Relaxed structures from a DFT study of the reaction Hf(NEtMe)4 → Hf(NEtMe)3* + NEtMe* (dissociative adsorption) on bare Ge(100), with buckled dimers (p(2×2))

They can include metastable forms and reference structures, such as a clean host or a free molecule. Learned potentials proposed many of the starting structures, and made any amorphous part.

A slab (C12Ge56H48HfN4), relaxed in r2SCAN+rVV10 with the first 32 atoms held:
121
Lattice="11.3135 0 0 0 11.3135 0 0 0 30" pbc="T T F"
H 3.683 0.842 6.007
H 9.322 0.855 6
H 4.815 1.974 6.007
H 10.459 1.992 6
H 0.855 3.665 6
H 6.498 3.683 6.007
H 1.992 4.802 6
H 7.63 4.815 6.007
H 3.665 6.511 6
H 9.34 6.498 6.007
H 4.802 7.648 6
H 10.472 7.63 6.007
H 0.842 9.34 6.007
H 6.511 9.322 6
H 1.974 10.472 6.007
H 7.648 10.459 6
Ge 2.828 0 6.938
Ge 8.485 0 6.938
Ge 0 2.828 6.938
Ge 5.657 2.828 6.938
Ge 2.828 5.657 6.938
Ge 8.485 5.657 6.938
Ge 0 8.485 6.938
Ge 5.657 8.485 6.938
Ge 1.414 1.414 8.352
Ge 7.071 1.414 8.352
Ge 4.243 4.243 8.352
Ge 9.899 4.243 8.352
Ge 1.414 7.071 8.352
Ge 7.071 7.071 8.352
Ge 4.243 9.899 8.352
Ge 9.899 9.899 8.352
Ge 5.643 5.68 9.748
Ge 5.673 11.282 9.75
Ge 11.312 0.011 9.76
Ge 8.537 2.795 9.761
Ge 2.777 2.865 9.759
Ge 11.308 5.65 9.756
Ge 2.864 8.462 9.767
Ge 8.449 8.514 9.769
Ge 4.212 1.397 11.046
Ge 7.106 4.259 11.053
Ge 9.876 7.076 11.108
Ge 1.42 9.889 11.109
Ge 9.937 1.396 11.267
Ge 1.373 4.263 11.255
Ge 4.264 7.066 11.255
Ge 7.056 9.909 11.273
Ge 5.665 2.818 12.322
Ge 8.467 5.656 12.498
Ge 0.021 8.456 12.473
Ge 2.854 11.295 12.492
Ge 2.784 5.693 12.674
Ge 8.532 11.29 12.713
Ge 11.31 2.832 12.768
Ge 5.679 8.46 12.751
Ge 4.254 4.09 13.809
Ge 7.035 1.569 13.894
Ge 1.568 1.398 14.102
Ge 9.812 4.351 14.076
Ge 7.286 7.102 14.097
Ge 1.359 7.172 14.06
Ge 9.879 9.693 14.068
Ge 4.083 9.844 14.065
Ge 0.711 10.55 14.874
Ge 5.136 0.543 15.042
Ge 6.089 5.126 15.028
Ge 10.758 6.25 15.342
Ge 3.434 2.402 15.425
Ge 7.96 3.338 15.409
Ge 2.378 8.859 15.625
Ge 8.952 8.05 15.745
H 8.21 0.096 15.978
H 0.704 3.762 16.291
H 3.249 4.947 16.313
H 3.825 6.602 16.554
H 6.053 7.721 16.808
Hf 5.839 2.845 16.936
N 5.284 5.074 16.897
C 3.896 5.574 16.921
N 5.558 0.553 17.014
N 0.134 5.655 16.973
C 8.088 0.136 17.061
C 0.359 4.25 17.207
H 6.519 10 17.187
H 3.459 0.517 17.372
H 8.354 1.137 17.401
H 4.262 10.262 17.533
H 8.802 10.74 17.486
C 6.699 11.038 17.495
H 10.784 3.694 17.555
C 4.369 0.023 17.716
H 7.157 5.565 17.703
C 5.943 7.342 17.827
H 3.512 5.559 17.948
C 6.109 5.832 17.878
H 11.255 7.518 17.858
H 1.149 4.113 17.961
C 11.298 6.467 18.162
H 4.972 7.661 18.209
H 9.165 6.27 18.439
H 6.723 7.807 18.434
H 8.449 3.236 18.498
H 6.651 11.055 18.592
H 3.729 2.466 18.684
H 4.471 0.179 18.795
H 0.896 6.362 18.775
N 6.408 2.886 18.871
H 5.857 5.469 18.882
C 10.08 6.138 19.022
C 7.775 3.048 19.335
H 3.909 4.048 19.445
H 10.115 5.107 19.381
C 4.047 2.977 19.602
H 8.13 2.151 19.863
H 10.029 6.796 19.893
C 5.489 2.67 19.979
H 7.853 3.896 20.03
H 5.577 1.638 20.354
H 3.36 2.658 20.387
H 5.78 3.318 20.819

A slab (C12Ge56H48HfN4), relaxed in r2SCAN+rVV10 with the first 32 atoms held:
121
Lattice="11.3135 0 0 0 11.3135 0 0 0 30" pbc="T T F"
H 3.683 0.842 6.007
H 9.322 0.855 6
H 4.815 1.974 6.007
H 10.459 1.992 6
H 0.855 3.665 6
H 6.498 3.683 6.007
H 1.992 4.802 6
H 7.63 4.815 6.007
H 3.665 6.511 6
H 9.34 6.498 6.007
H 4.802 7.649 6
H 10.472 7.63 6.007
H 0.842 9.34 6.007
H 6.511 9.322 6
H 1.974 10.472 6.007
H 7.649 10.459 6
Ge 2.828 0 6.938
Ge 8.485 0 6.938
Ge 0 2.828 6.938
Ge 5.657 2.828 6.938
Ge 2.828 5.657 6.938
Ge 8.485 5.657 6.938
Ge 0 8.485 6.938
Ge 5.657 8.485 6.938
Ge 1.414 1.414 8.352
Ge 7.071 1.414 8.352
Ge 4.243 4.243 8.352
Ge 9.899 4.243 8.352
Ge 1.414 7.071 8.352
Ge 7.071 7.071 8.352
Ge 4.243 9.899 8.352
Ge 9.899 9.899 8.352
Ge 11.309 0.009 9.764
Ge 8.527 2.791 9.755
Ge 2.778 2.88 9.765
Ge 0.013 5.647 9.76
Ge 5.639 5.664 9.759
Ge 2.866 8.444 9.756
Ge 8.454 8.518 9.762
Ge 5.663 11.306 9.755
Ge 4.217 1.436 11.074
Ge 7.089 4.225 11.073
Ge 9.893 7.085 11.092
Ge 1.429 9.867 11.09
Ge 7.054 9.919 11.242
Ge 9.937 1.42 11.255
Ge 1.388 4.27 11.281
Ge 4.235 7.037 11.258
Ge 8.505 5.63 12.446
Ge 2.824 0.002 12.462
Ge 5.651 2.829 12.452
Ge 0.043 8.443 12.487
Ge 8.495 0.02 12.676
Ge 5.647 8.475 12.672
Ge 11.302 2.855 12.759
Ge 2.797 5.671 12.762
Ge 7.117 1.563 14.029
Ge 4.208 4.075 14.035
Ge 7.202 7.071 13.96
Ge 9.917 9.802 13.98
Ge 4.105 9.852 14.023
Ge 1.585 1.459 14.074
Ge 9.715 4.257 14.079
Ge 1.38 7.198 14.146
Ge 5.003 0.657 14.792
Ge 6.313 4.978 14.874
Ge 0.727 10.632 14.856
Ge 10.608 6.281 15.198
Ge 8.902 8.098 15.423
Ge 3.354 2.337 15.646
Ge 8.013 3.261 15.644
Ge 2.428 8.943 15.647
H 0.847 4.023 16.071
H 5.558 8.063 16.628
H 5.792 5.659 16.689
H 8.581 11.016 16.81
H 9.891 0.811 17.23
C 0.819 4.025 17.165
N 10.647 6.069 17.224
H 10.002 4.086 17.375
H 1.381 6.701 17.354
H 0.859 2.984 17.491
H 1.727 4.511 17.524
H 0.205 7.985 17.479
H 6.729 9.053 17.5
C 9.19 0.078 17.637
C 6.072 8.187 17.594
H 10.661 9.842 17.573
C 10.868 4.677 17.685
C 6.066 5.807 17.798
C 0.395 6.943 17.759
N 6.844 6.989 17.922
H 6.656 4.923 18.042
H 4.034 6.518 18.147
Hf 8.883 7.249 18.198
H 8.537 0.605 18.334
H 5.31 8.413 18.348
C 9.95 10.248 18.302
H 4.268 4.781 18.374
C 4.725 5.761 18.523
H 10.882 4.696 18.78
N 9.109 9.162 18.777
H 0.432 6.866 18.851
H 8.38 4.582 18.988
H 10.552 10.643 19.137
H 7.489 10.321 19.532
H 4.871 5.924 19.594
C 8.203 9.552 19.847
C 8.563 4.955 20.003
N 9.193 6.264 19.983
H 7.618 8.689 20.185
H 9.202 4.205 20.491
H 7.594 4.958 20.526
H 10.577 8.5 20.713
H 8.753 9.934 20.719
H 0.332 7.144 21.084
C 9.544 6.695 21.329
C 10.725 7.65 21.381
H 8.675 7.155 21.829
H 9.791 5.807 21.93
H 10.863 8.028 22.396

A slab (C12Ge56H48HfN4), relaxed in r2SCAN+rVV10 with the first 32 atoms held:
121
Lattice="11.3135 0 0 0 11.3135 0 0 0 30" pbc="T T F"
H 3.683 0.842 6.007
H 9.322 0.855 6
H 4.815 1.974 6.007
H 10.459 1.992 6
H 0.855 3.665 6
H 6.498 3.683 6.007
H 1.992 4.802 6
H 7.63 4.815 6.007
H 3.665 6.511 6
H 9.34 6.498 6.007
H 4.802 7.649 6
H 10.472 7.63 6.007
H 0.842 9.34 6.007
H 6.511 9.322 6
H 1.974 10.472 6.007
H 7.649 10.459 6
Ge 2.828 0 6.938
Ge 8.485 0 6.938
Ge 0 2.828 6.938
Ge 5.657 2.828 6.938
Ge 2.828 5.657 6.938
Ge 8.485 5.657 6.938
Ge 0 8.485 6.938
Ge 5.657 8.485 6.938
Ge 1.414 1.414 8.352
Ge 7.071 1.414 8.352
Ge 4.243 4.243 8.352
Ge 9.899 4.243 8.352
Ge 1.414 7.071 8.352
Ge 7.071 7.071 8.352
Ge 4.243 9.899 8.352
Ge 9.899 9.899 8.352
Ge 11.306 0.008 9.761
Ge 8.525 2.788 9.759
Ge 2.781 2.879 9.76
Ge 0.011 5.648 9.76
Ge 5.639 5.666 9.757
Ge 2.87 8.445 9.76
Ge 8.453 8.52 9.76
Ge 5.666 11.303 9.758
Ge 4.22 1.438 11.071
Ge 7.083 4.225 11.074
Ge 9.888 7.088 11.091
Ge 1.429 9.872 11.088
Ge 7.056 9.914 11.25
Ge 9.927 1.402 11.257
Ge 1.394 4.269 11.27
Ge 4.252 7.047 11.262
Ge 8.489 5.637 12.442
Ge 2.822 0.012 12.458
Ge 5.649 2.826 12.459
Ge 0.041 8.449 12.481
Ge 8.49 0.001 12.7
Ge 11.303 2.844 12.728
Ge 2.815 5.67 12.743
Ge 5.662 8.478 12.701
Ge 7.105 1.557 14.043
Ge 4.207 4.08 14.041
Ge 9.725 4.245 14.025
Ge 7.216 7.064 14.006
Ge 9.915 9.771 14.013
Ge 4.11 9.883 14.025
Ge 1.567 1.461 14.065
Ge 1.409 7.203 14.106
Ge 4.972 0.696 14.84
Ge 0.727 10.626 14.848
Ge 6.325 4.955 14.884
Ge 10.665 6.237 15.133
Ge 8.951 8.041 15.486
Ge 8.053 3.256 15.621
Ge 2.435 8.946 15.631
Ge 3.283 2.39 15.665
H 0.691 4.16 16.413
H 5.831 5.468 16.828
H 5.704 7.868 16.818
H 10.409 3.775 17.043
N 10.886 5.818 17.101
H 8.809 10.733 17.113
C 11.297 4.384 17.226
H 1.614 6.444 17.202
H 0.439 7.732 17.368
H 10.161 0.481 17.524
C 0.637 6.69 17.633
H 6.976 8.802 17.61
C 6.31 7.948 17.735
H 10.923 9.505 17.712
C 6.25 5.567 17.89
C 9.466 11.053 17.926
H 6.845 4.662 18.025
N 7.076 6.726 17.952
Hf 9.127 6.89 18.205
C 0.635 3.989 18.539
C 10.241 9.863 18.489
H 0.727 2.902 18.564
H 1.643 4.397 18.633
H 4.309 6.314 18.551
H 5.627 8.165 18.564
H 8.861 0.238 18.685
H 4.524 4.567 18.697
H 0.706 6.61 18.725
H 8.705 4.069 18.826
C 5.026 5.531 18.8
N 9.41 8.75 18.926
H 10.874 10.202 19.325
H 0.048 4.312 19.394
H 7.778 9.88 19.698
H 5.332 5.66 19.842
C 8.851 4.409 19.859
N 9.38 5.762 19.894
C 8.493 9.106 20
H 9.525 3.676 20.321
H 7.91 8.234 20.313
H 7.88 4.335 20.374
H 9.035 9.472 20.884
H 0.548 5.773 21.219
C 9.732 6.192 21.239
H 9.896 7.271 21.221
C 10.981 5.53 21.818
H 10.89 4.444 21.863
H 8.883 6.009 21.92
H 11.154 5.888 22.835

A slab (C12Ge56H48HfN4), relaxed in r2SCAN+rVV10 with the first 32 atoms held:
121
Lattice="11.3135 0 0 0 11.3135 0 0 0 30" pbc="T T F"
H 3.683 0.842 6.007
H 9.322 0.855 6
H 4.815 1.974 6.007
H 10.459 1.992 6
H 0.855 3.665 6
H 6.498 3.683 6.007
H 1.992 4.802 6
H 7.63 4.815 6.007
H 3.665 6.511 6
H 9.34 6.498 6.007
H 4.802 7.649 6
H 10.472 7.63 6.007
H 0.842 9.34 6.007
H 6.511 9.322 6
H 1.974 10.472 6.007
H 7.649 10.459 6
Ge 2.828 0 6.938
Ge 8.485 0 6.938
Ge 0 2.828 6.938
Ge 5.657 2.828 6.938
Ge 2.828 5.657 6.938
Ge 8.485 5.657 6.938
Ge 0 8.485 6.938
Ge 5.657 8.485 6.938
Ge 1.414 1.414 8.352
Ge 7.071 1.414 8.352
Ge 4.243 4.243 8.352
Ge 9.899 4.243 8.352
Ge 1.414 7.071 8.352
Ge 7.071 7.071 8.352
Ge 4.243 9.899 8.352
Ge 9.899 9.899 8.352
Ge 11.309 0.01 9.763
Ge 8.527 2.79 9.754
Ge 2.779 2.879 9.765
Ge 0.014 5.647 9.76
Ge 5.64 5.663 9.758
Ge 2.865 8.444 9.757
Ge 8.455 8.518 9.762
Ge 5.664 11.305 9.755
Ge 4.22 1.435 11.075
Ge 7.09 4.224 11.072
Ge 9.895 7.086 11.094
Ge 1.428 9.868 11.089
Ge 7.055 9.917 11.243
Ge 9.938 1.419 11.255
Ge 1.388 4.269 11.281
Ge 4.235 7.036 11.256
Ge 8.507 5.627 12.443
Ge 2.825 0.001 12.459
Ge 5.653 2.829 12.453
Ge 0.042 8.449 12.489
Ge 8.493 0.023 12.676
Ge 5.647 8.471 12.671
Ge 11.302 2.855 12.758
Ge 2.801 5.67 12.761
Ge 7.122 1.568 14.033
Ge 4.209 4.069 14.034
Ge 7.196 7.053 13.953
Ge 9.911 9.805 13.988
Ge 4.106 9.853 14.019
Ge 1.584 1.455 14.069
Ge 9.718 4.26 14.08
Ge 1.387 7.203 14.14
Ge 5.008 0.657 14.785
Ge 6.303 4.973 14.903
Ge 0.725 10.632 14.857
Ge 10.621 6.285 15.186
Ge 8.9 8.081 15.406
Ge 3.357 2.328 15.639
Ge 2.429 8.946 15.646
Ge 8.026 3.258 15.656
H 0.919 4.088 16.051
H 5.561 8.107 16.414
H 5.799 5.643 16.67
C 0.912 4.124 17.144
N 10.638 6.089 17.205
H 6.732 9.127 17.254
H 10.099 4.077 17.364
H 0.12 8.041 17.409
C 6.047 8.287 17.386
H 1.02 3.098 17.502
H 1.797 4.674 17.468
H 1.335 6.79 17.488
H 10.483 9.863 17.485
C 10.934 4.713 17.671
C 5.993 5.928 17.783
C 0.307 7.027 17.775
N 6.772 7.105 17.832
H 3.953 6.688 17.882
H 9.295 11.036 18.036
H 5.265 8.589 18.092
H 6.551 5.074 18.168
Hf 8.821 7.232 18.167
H 4.138 4.982 18.313
C 4.597 5.97 18.392
C 9.915 10.186 18.36
H 8.354 4.259 18.768
H 10.948 4.733 18.765
H 0.247 7.022 18.873
N 9.087 9.106 18.863
H 10.63 10.554 19.106
H 7.385 10.27 19.287
H 4.66 6.247 19.448
C 8.535 4.608 19.789
N 8.941 6.001 19.809
C 8.065 9.571 19.801
H 7.451 8.712 20.103
H 9.294 3.936 20.21
H 7.608 4.455 20.362
H 9.111 11.198 20.788
C 8.618 10.261 21.045
H 9.311 7.548 21.148
H 0.06 6.154 21.155
C 9.226 6.459 21.162
H 9.342 9.63 21.564
H 7.805 10.493 21.736
H 10.473 4.799 21.844
C 10.508 5.886 21.765
H 8.378 6.215 21.824
H 10.665 6.284 22.77

A slab (C12Ge56H48HfN4), relaxed in r2SCAN+rVV10 with the first 32 atoms held:
121
Lattice="11.3135 0 0 0 11.3135 0 0 0 30" pbc="T T F"
H 3.683 0.842 6.007
H 9.322 0.855 6
H 4.815 1.974 6.007
H 10.459 1.992 6
H 0.855 3.665 6
H 6.498 3.683 6.007
H 1.992 4.802 6
H 7.63 4.815 6.007
H 3.665 6.511 6
H 9.34 6.498 6.007
H 4.802 7.648 6
H 10.472 7.63 6.007
H 0.842 9.34 6.007
H 6.511 9.322 6
H 1.974 10.472 6.007
H 7.648 10.459 6
Ge 2.828 0 6.938
Ge 8.485 0 6.938
Ge 0 2.828 6.938
Ge 5.657 2.828 6.938
Ge 2.828 5.657 6.938
Ge 8.485 5.657 6.938
Ge 0 8.485 6.938
Ge 5.657 8.485 6.938
Ge 1.414 1.414 8.352
Ge 7.071 1.414 8.352
Ge 4.243 4.243 8.352
Ge 9.899 4.243 8.352
Ge 1.414 7.071 8.352
Ge 7.071 7.071 8.352
Ge 4.243 9.899 8.352
Ge 9.899 9.899 8.352
Ge 5.664 0 9.761
Ge 8.521 2.778 9.757
Ge 2.801 2.87 9.763
Ge 0.029 5.647 9.754
Ge 5.625 5.669 9.754
Ge 2.856 8.444 9.766
Ge 8.447 8.539 9.756
Ge 11.307 11.31 9.761
Ge 9.91 7.111 11.049
Ge 4.236 1.442 11.106
Ge 7.06 4.21 11.051
Ge 1.419 9.868 11.111
Ge 9.923 1.379 11.255
Ge 1.425 4.269 11.265
Ge 4.234 7.046 11.27
Ge 7.046 9.932 11.258
Ge 8.481 5.666 12.321
Ge 2.829 0 12.466
Ge 5.645 2.852 12.507
Ge 0.013 8.456 12.516
Ge 0.018 2.822 12.675
Ge 5.645 8.487 12.687
Ge 8.489 11.309 12.743
Ge 2.826 5.657 12.788
Ge 9.754 4.286 13.843
Ge 7.231 7.041 13.877
Ge 1.551 1.431 14.049
Ge 4.104 9.88 14.049
Ge 7.115 1.582 14.091
Ge 4.258 4.099 14.119
Ge 1.392 7.203 14.134
Ge 9.851 9.719 14.102
Ge 4.973 0.704 14.871
Ge 0.682 10.606 14.865
Ge 6.336 5.104 15.076
Ge 10.613 6.206 15.08
Ge 8.135 3.393 15.46
Ge 8.831 7.942 15.54
Ge 3.26 2.356 15.657
Ge 2.393 8.958 15.658
H 6.013 7.762 16.342
H 1.076 4.383 16.375
H 10.872 3.504 16.513
H 4.48 6.884 16.499
C 5.471 7.036 16.948
C 0.178 4.261 17.001
N 10.731 5.542 16.989
N 6.207 5.754 16.998
H 4.447 4.582 17.154
H 1.238 6.592 17.314
Hf 8.477 5.53 17.629
H 11.077 7.55 17.552
H 7.027 1.874 17.701
C 5.359 4.769 17.737
C 0.211 6.567 17.701
H 9.406 2.537 17.816
H 5.907 3.827 17.781
H 5.327 7.455 17.945
H 7.276 8.254 18.154
H 0.939 2.756 18.321
H 8.021 0.602 18.407
C 0.603 3.792 18.384
C 7.636 1.612 18.569
C 8.799 2.587 18.719
H 1.434 4.382 18.774
H 0.251 6.36 18.771
N 8.405 3.985 18.962
C 7.894 8.195 19.044
H 8.572 9.055 19.006
H 11.087 3.846 19.092
C 4.961 5.222 19.135
H 4.162 5.963 19.107
N 8.624 6.936 19.093
H 6.996 1.586 19.451
H 9.438 2.261 19.553
H 4.6 4.365 19.707
H 5.806 5.657 19.672
H 10.95 8.272 19.761
H 7.248 8.307 19.929
C 7.926 4.095 20.335
H 9.988 5.908 20.287
C 9.404 6.832 20.326
H 7.065 3.44 20.51
H 7.612 5.108 20.563
C 10.327 8.015 20.617
H 9.763 8.903 20.902
H 8.709 3.804 21.05
H 8.723 6.731 21.187
H 10.982 7.761 21.452
